Relaxed structures: I4/m Ba2CaWO6(112) on I-42d CuInSe2(110)

2 cells of Ba2CaWO6(112) on 2 of CuInSe2(110), with [1-10] along [1-10]; the film is strained by −2.0% and −2.3% in the plane and +1.7% along its normal. The learned potential PET-MAD placed the film on the substrate, for up to three pairs of terminations. DFT then relaxed up to 6 Å on each side of the interface, with the rest of the substrate held and the rest of the film rigid, and the same atoms of each slab alone.

The strained slab of I4/m Ba2CaWO6(112) alone (28 Ba, 14 Ca, 84 O and 14 W atoms), relaxed in r2SCAN+rVV10:
140
Lattice="4.7131 6.689 0 -9.4933 6.689 0 0 0 33.6" pbc="T T F"
O 3.817 7.287 6.644
O -0.93 10.632 6.644
O -1.505 5.946 6.707
O -6.251 9.29 6.707
Ca 2.206 8.397 7.525
Ca -2.541 11.741 7.525
Ba 0.864 1.764 7.741
Ba -3.883 5.108 7.74
Ba 3.292 5.207 7.664
O 0.827 6.618 7.686
Ba -1.455 8.552 7.663
O -3.92 9.963 7.688
O -1.3 3.595 7.854
O -6.047 6.94 7.855
W -0.433 5.266 7.995
W -5.18 8.61 7.995
O 1.043 4.259 8.729
O -3.703 7.603 8.728
O 0.681 9.409 9.342
O -4.066 12.754 9.343
O -1.194 5.861 9.507
O 3.144 7.634 9.506
O -5.94 9.206 9.508
O -1.603 10.978 9.506
O 0.733 1.743 10.672
O -4.013 5.088 10.672
W 4.366 6.871 10.722
W -0.381 10.216 10.722
Ba -1.595 3.444 10.849
Ca 1.973 3.558 10.758
Ba -6.341 6.789 10.849
Ca -2.774 6.903 10.758
O 3.317 5.293 10.886
Ba 0.887 6.971 10.882
O -1.429 8.638 10.886
Ba -3.859 10.315 10.882
O -3.916 2.82 12.114
O -8.662 6.164 12.114
O 3.303 7.666 12.166
O -1.444 11.011 12.166
O 0.7 4.412 12.399
O -1.548 5.913 12.449
O -4.047 7.756 12.399
O -6.295 9.257 12.449
O 0.684 6.781 13.684
O -4.063 10.125 13.684
Ba 0.831 1.863 13.798
Ba -3.916 5.208 13.798
W -0.367 5.204 13.788
Ba 3.182 5.201 13.783
W -5.114 8.548 13.788
Ba -1.564 8.545 13.783
Ca 1.99 8.548 13.788
Ca -2.756 11.893 13.788
O -1.415 3.626 13.886
O -6.162 6.971 13.886
O 0.813 4.492 15.127
O -3.933 7.837 15.127
O -1.428 5.994 15.179
O -6.175 9.339 15.179
O 0.682 9.429 15.411
O -4.064 12.774 15.411
O 3.181 7.585 15.461
O -1.566 10.93 15.461
O 0.7 1.765 16.697
O -4.047 5.109 16.697
Ba -1.549 3.529 16.795
Ca 2.006 3.532 16.8
Ba -6.295 6.873 16.795
Ca -2.741 6.877 16.8
Ba 0.813 6.881 16.81
W 4.362 6.877 16.8
Ba -3.933 10.225 16.81
W -0.385 10.221 16.8
O 3.314 5.299 16.898
O -1.433 8.644 16.898
O -3.917 2.821 18.139
O -8.664 6.165 18.139
O 3.301 7.667 18.191
O -1.446 11.012 18.191
O 0.698 4.413 18.423
O -4.048 7.758 18.423
O -1.55 5.914 18.474
O -6.297 9.258 18.474
O 0.682 6.782 19.709
O -4.065 10.127 19.709
Ba 0.829 1.864 19.823
Ba -3.917 5.209 19.823
W -0.369 5.205 19.813
Ba 3.18 5.202 19.808
W -5.115 8.55 19.813
Ba -1.566 8.546 19.808
Ca 1.988 8.549 19.813
Ca -2.758 11.894 19.813
O -1.417 3.627 19.91
O -6.163 6.972 19.91
O 0.812 4.494 21.151
O -1.43 5.996 21.203
O -3.935 7.838 21.151
O -6.176 9.34 21.203
O 0.681 9.431 21.436
O -4.066 12.775 21.436
O 3.179 7.587 21.486
O -1.568 10.931 21.486
O 0.693 1.771 22.713
Ba -1.615 3.442 22.712
O -4.053 5.115 22.713
Ba -6.362 6.786 22.712
Ba 0.86 6.958 22.745
Ba -3.887 10.302 22.745
Ca 2.041 3.505 22.843
Ca -2.706 6.85 22.843
O 3.278 5.325 22.929
W 4.36 6.882 22.878
O -1.469 8.669 22.929
W -0.387 10.227 22.878
O -3.883 2.776 24.1
O 0.469 4.54 24.101
O -8.63 6.121 24.1
O -4.278 7.885 24.101
O -1.413 0.999 24.263
O -6.16 4.344 24.263
O -1.761 6.14 24.87
O -6.508 9.484 24.87
W -0.292 5.138 25.613
W -5.038 8.483 25.613
O 0.57 6.806 25.772
O -4.177 10.15 25.772
Ba 0.732 1.849 25.95
O -1.554 3.794 25.934
Ba -4.015 5.193 25.95
Ba 3.159 5.297 25.871
O -6.301 7.139 25.934
Ba -1.588 8.642 25.871
Ca 1.779 8.699 26.049
Ca -2.968 12.043 26.049
O 0.781 4.449 26.898
O -3.966 7.794 26.898
O 0.166 9.807 26.98
O -4.581 13.151 26.98

The interface (28 Ba, 14 Ca, 22 Cu, 22 In, 84 O, 44 Se and 14 W atoms), relaxed in r2SCAN+rVV10:
228
Lattice="4.7131 6.689 0 -9.4933 6.689 0 0 0 57.6" pbc="T T F"
Se -6.941 7.616 7.267
Se 0.162 7.616 7.267
Se -2.388 4.078 7.433
Se -4.778 10.767 7.433
In -9.012 6.515 8.138
In -1.908 6.515 8.138
Cu -6.826 9.763 8.155
Cu 0.277 9.763 8.155
Cu -6.184 6.815 9.376
Cu 0.919 6.815 9.376
Se -5.91 4.343 9.479
Se 1.193 4.343 9.479
In -1.187 3.265 9.58
In -3.577 9.954 9.58
Se -3.761 7.378 9.711
Se 3.342 7.378 9.711
Se -7.209 7.451 11.479
Se -0.106 7.451 11.479
In -4.744 3.377 11.602
In 2.359 3.377 11.602
Cu -2.399 6.683 11.586
Cu 4.705 6.683 11.586
Se -2.302 4.273 11.737
Se -4.692 10.962 11.737
Se -1.115 0.937 13.527
Se -3.506 7.626 13.527
Cu -1.195 3.345 13.651
In -5.942 6.689 13.651
In 1.161 6.689 13.651
Cu -3.585 10.034 13.651
Se 1.099 4.08 13.774
Se -1.291 10.769 13.774
Se -2.453 4.08 15.573
Se -4.843 10.769 15.573
In 0 0 15.697
Cu -4.747 3.344 15.697
Cu 2.357 3.344 15.697
In -2.39 6.689 15.697
Se -7.057 7.626 15.82
Se 0.046 7.626 15.82
Se -5.862 4.282 17.619
Se 1.241 4.282 17.619
In -1.195 3.345 17.742
Cu -5.942 6.689 17.742
Cu 1.161 6.689 17.742
In -3.585 10.034 17.742
Se -3.648 7.424 17.866
Se 3.455 7.424 17.866
Se -7.199 7.424 19.664
Se -0.096 7.424 19.664
Cu 0 0 19.788
In -4.747 3.344 19.788
In 2.357 3.344 19.788
Cu -2.39 6.689 19.788
Se -2.31 4.282 19.911
Se -4.701 10.971 19.911
Se -1.115 0.937 21.71
Se -3.506 7.626 21.71
Cu -1.195 3.345 21.834
In -5.942 6.689 21.834
In 1.161 6.689 21.834
Cu -3.585 10.034 21.834
Se 1.099 4.08 21.957
Se -1.291 10.769 21.957
Se -2.504 4.08 23.709
Se -4.805 10.777 23.779
Cu -4.809 3.416 23.945
In -2.375 6.679 23.858
In 4.634 6.694 23.919
Cu -7.102 10.001 23.928
Se -7.104 7.58 24.013
Se 0.024 7.692 23.975
Se 1.08 4.466 25.602
In -1.24 3.323 25.854
Se -3.787 7.535 25.891
In -3.366 10.126 25.907
Se -5.671 4.288 26.006
Cu -6.062 6.687 26.047
Cu 1.067 6.869 25.981
Se 3.405 7.433 26.117
In -6.832 9.633 26.877
Cu -2.183 6.618 27.223
Se -4.85 10.886 27.913
Se -2.201 4.404 28.016
Se -0.12 7.16 28.038
Se -7.179 7.444 28.021
Cu -4.762 13.352 27.971
In 0.307 9.681 28.09
O 3.974 7.107 29.754
O -0.695 10.439 29.768
O 1.649 8.803 29.939
O -3.08 12.092 29.99
Ca 0.468 4.578 31.032
Ca -4.267 7.902 31.034
W 2.855 7.897 30.973
W -1.885 11.228 31.012
O -2.925 9.626 31.12
O -0.697 2.734 31.202
O -5.431 6.056 31.206
O 1.775 6.324 31.155
Ba -7.916 7.759 31.224
Ba -5.345 11.39 31.22
Ba -3.136 4.422 31.296
Ba -0.595 8.01 31.283
O 3.982 7.06 32.452
O -0.768 10.401 32.486
O -0.792 5.477 32.611
O 1.808 8.631 32.55
O -5.527 8.833 32.6
O -2.931 11.938 32.556
O 1.803 3.707 32.653
O -2.946 7.042 32.663
Ba -0.693 2.828 34.009
O -2.984 4.689 34.009
Ba -5.441 6.179 34.022
Ba 1.725 6.252 34.011
O -7.722 8.032 33.983
Ba -3.034 9.587 34.023
W -1.872 6.212 34.076
O -0.744 7.732 34.139
W -6.619 9.56 34.06
Ca 0.498 9.555 34.113
O -5.49 11.081 34.129
Ca -4.25 12.905 34.099
O 1.785 3.615 35.442
O -0.794 5.354 35.39
O -2.962 6.959 35.442
O -5.54 8.698 35.39
O -2.909 2.084 35.725
O -7.656 5.428 35.725
O 3.973 7.16 35.675
O -0.773 10.505 35.675
O 1.737 6.379 36.96
O -3.01 9.723 36.96
Ba -3.042 4.55 37.074
Ca 0.512 4.554 37.064
Ba -7.789 7.895 37.074
Ca -4.234 7.898 37.064
Ba -0.681 7.902 37.059
W 2.869 7.899 37.064
Ba -5.428 11.247 37.059
W -1.878 11.243 37.064
O -0.712 2.728 37.162
O -5.458 6.072 37.162
O 3.936 7.027 38.403
O -0.811 10.371 38.403
O 1.767 8.632 38.455
O -2.98 11.977 38.455
O 1.819 3.757 38.737
O -0.757 5.489 38.687
O -2.927 7.101 38.737
O -5.504 8.833 38.687
O -2.994 4.707 39.972
O -7.74 8.052 39.972
Ba -0.665 2.886 40.071
Ba -5.412 6.231 40.071
W -1.862 6.227 40.076
Ba 1.687 6.223 40.086
W -6.609 9.572 40.076
Ba -3.06 9.568 40.086
Ca 0.495 9.571 40.076
Ca -4.252 12.916 40.076
O -0.729 7.745 40.174
O -5.476 11.089 40.174
O -0.795 5.355 41.415
O -5.542 8.7 41.415
O 1.783 3.616 41.467
O -2.964 6.96 41.467
O -2.911 2.085 41.75
O -7.658 5.429 41.75
O 3.972 7.162 41.699
O -0.775 10.506 41.699
O 1.735 6.38 42.985
O -3.011 9.724 42.985
Ba -3.044 4.551 43.098
Ca 0.511 4.555 43.089
Ba -7.791 7.896 43.098
Ca -4.236 7.899 43.089
Ba -0.683 7.903 43.084
W 2.867 7.9 43.089
Ba -5.429 11.248 43.084
W -1.88 11.245 43.089
O -0.713 2.729 43.186
O -5.46 6.073 43.186
O 3.934 7.028 44.427
O -0.813 10.372 44.427
O 1.765 8.633 44.479
O -2.981 11.978 44.479
O -0.759 5.49 44.712
O -5.506 8.835 44.712
O 1.818 3.758 44.762
O -2.929 7.102 44.762
O -2.997 4.717 45.999
O -7.743 8.061 45.999
Ba -0.716 2.824 46.145
Ba -5.463 6.168 46.145
W -1.864 6.23 46.08
Ba 1.73 6.29 46.148
W -6.61 9.575 46.08
Ba -3.016 9.634 46.148
Ca 0.491 9.573 46.06
Ca -4.256 12.918 46.06
O -0.741 7.747 46.191
O -5.487 11.092 46.191
O 1.817 3.599 47.549
O -0.811 5.371 47.476
O -2.929 6.944 47.549
O -5.558 8.715 47.476
O 3.97 7.148 47.672
O 1.8 8.73 47.682
O -0.777 10.492 47.672
O -2.947 12.074 47.682
Ba -0.541 8.106 48.941
Ba -5.288 11.45 48.941
Ba -3.199 4.346 48.965
Ca 0.508 4.55 48.981
O 1.721 6.352 49.003
Ba -7.945 7.69 48.965
Ca -4.239 7.894 48.981
O -3.026 9.697 49.003
O -0.721 2.768 49.133
O -5.468 6.113 49.133
W 2.859 7.905 49.266
W -1.888 11.249 49.266
O 4.014 7.012 50.324
O 1.659 8.72 50.335
O -0.733 10.356 50.324
O -3.087 12.064 50.335

The strained slab of I4/m Ba2CaWO6(112) alone (28 Ba, 14 Ca, 84 O and 14 W atoms), relaxed in r2SCAN+rVV10:
140
Lattice="4.7131 6.689 0 -9.4933 6.689 0 0 0 33.6" pbc="T T F"
O 4.045 7.082 6.535
O 1.704 8.779 6.544
O -0.702 10.425 6.534
O -3.042 12.124 6.545
W 2.858 7.898 7.607
W -1.889 11.243 7.607
O 1.725 6.345 7.772
O -3.023 9.691 7.772
O -0.721 2.767 7.877
Ba -3.188 4.364 7.937
Ca 0.498 4.563 7.894
O -5.466 6.111 7.877
Ba -7.934 7.709 7.938
Ca -4.248 7.908 7.894
Ba -0.554 8.094 7.928
Ba -5.3 11.439 7.927
O 3.927 7.08 9.197
O 1.749 8.663 9.207
O -0.82 10.424 9.197
O -2.998 12.008 9.207
O -0.804 5.509 9.335
O -5.552 8.853 9.334
O 1.811 3.743 9.402
O -2.935 7.089 9.402
Ba -0.727 2.821 10.721
O -3.002 4.713 10.686
Ba -5.474 6.166 10.722
Ba 1.721 6.292 10.73
O -7.749 8.057 10.687
Ba -3.026 9.637 10.73
W -1.879 6.228 10.803
W -6.626 9.573 10.803
Ca 0.481 9.577 10.815
Ca -4.266 12.921 10.815
O -0.748 7.747 10.869
O -5.495 11.091 10.868
O -0.811 5.362 12.113
O -5.557 8.707 12.113
O 1.768 3.623 12.165
O -2.979 6.968 12.165
O -2.926 2.092 12.448
O -7.673 5.437 12.448
O 3.956 7.169 12.398
O -0.79 10.514 12.398
O 1.72 6.387 13.683
O -3.027 9.732 13.683
Ba -3.059 4.559 13.797
Ca 0.495 4.562 13.787
Ba -7.806 7.903 13.797
Ca -4.251 7.907 13.787
Ba -0.698 7.911 13.782
W 2.852 7.907 13.787
Ba -5.444 11.255 13.782
W -1.895 11.252 13.787
O -0.729 2.736 13.885
O -5.475 6.081 13.885
O 3.918 7.035 15.126
O -0.828 10.38 15.126
O 1.75 8.641 15.178
O -2.997 11.985 15.178
O -0.774 5.497 15.41
O -5.521 8.842 15.41
O 1.802 3.765 15.461
O -2.944 7.11 15.461
O -3.011 4.716 16.696
O -7.757 8.06 16.696
Ba -0.682 2.895 16.794
Ba -5.429 6.239 16.794
W -1.879 6.236 16.799
Ba 1.67 6.232 16.809
W -6.626 9.58 16.799
Ba -3.077 9.576 16.809
Ca 0.478 9.58 16.799
Ca -4.269 12.924 16.799
O -0.746 7.753 16.897
O -5.493 11.098 16.897
O -0.812 5.364 18.138
O -5.559 8.708 18.138
O 1.766 3.624 18.19
O -2.981 6.969 18.19
O 3.955 7.17 18.422
O -0.792 10.515 18.422
O -2.928 2.093 18.473
O -7.675 5.438 18.473
O 1.718 6.388 19.708
O -3.028 9.733 19.708
Ba -3.061 4.56 19.822
Ca 0.494 4.564 19.812
Ba -7.808 7.905 19.822
Ca -4.253 7.908 19.812
Ba -0.7 7.912 19.807
W 2.85 7.909 19.812
Ba -5.446 11.257 19.807
W -1.897 11.253 19.812
O -0.73 2.737 19.909
O -5.477 6.082 19.909
O 3.917 7.036 21.151
O 1.748 8.642 21.202
O -0.83 10.381 21.151
O -2.998 11.986 21.202
O -0.776 5.499 21.435
O -5.523 8.843 21.435
O 1.801 3.766 21.485
O -2.946 7.111 21.485
O -3.014 4.725 22.722
O -7.76 8.07 22.722
W -1.881 6.239 22.803
W -6.627 9.583 22.803
Ca 0.474 9.582 22.783
Ca -4.273 12.927 22.783
Ba -0.733 2.832 22.869
Ba -5.48 6.177 22.869
Ba 1.713 6.299 22.872
O -0.758 7.756 22.914
Ba -3.033 9.643 22.872
O -5.504 11.1 22.914
O -0.828 5.38 24.199
O -5.575 8.724 24.199
O 1.8 3.608 24.272
O -2.946 6.952 24.272
O 3.953 7.157 24.395
O 1.783 8.738 24.405
O -0.794 10.501 24.395
O -2.964 12.083 24.405
Ba -3.216 4.354 25.688
Ca 0.491 4.558 25.704
O 1.704 6.361 25.726
Ba -7.962 7.699 25.688
Ca -4.256 7.903 25.704
Ba -0.558 8.114 25.665
O -3.043 9.705 25.726
Ba -5.305 11.459 25.665
O -0.738 2.777 25.856
O -5.485 6.121 25.856
W 2.842 7.913 25.99
W -1.905 11.258 25.99
O 3.997 7.02 27.047
O -0.75 10.365 27.047
O 1.642 8.728 27.058
O -3.104 12.073 27.058
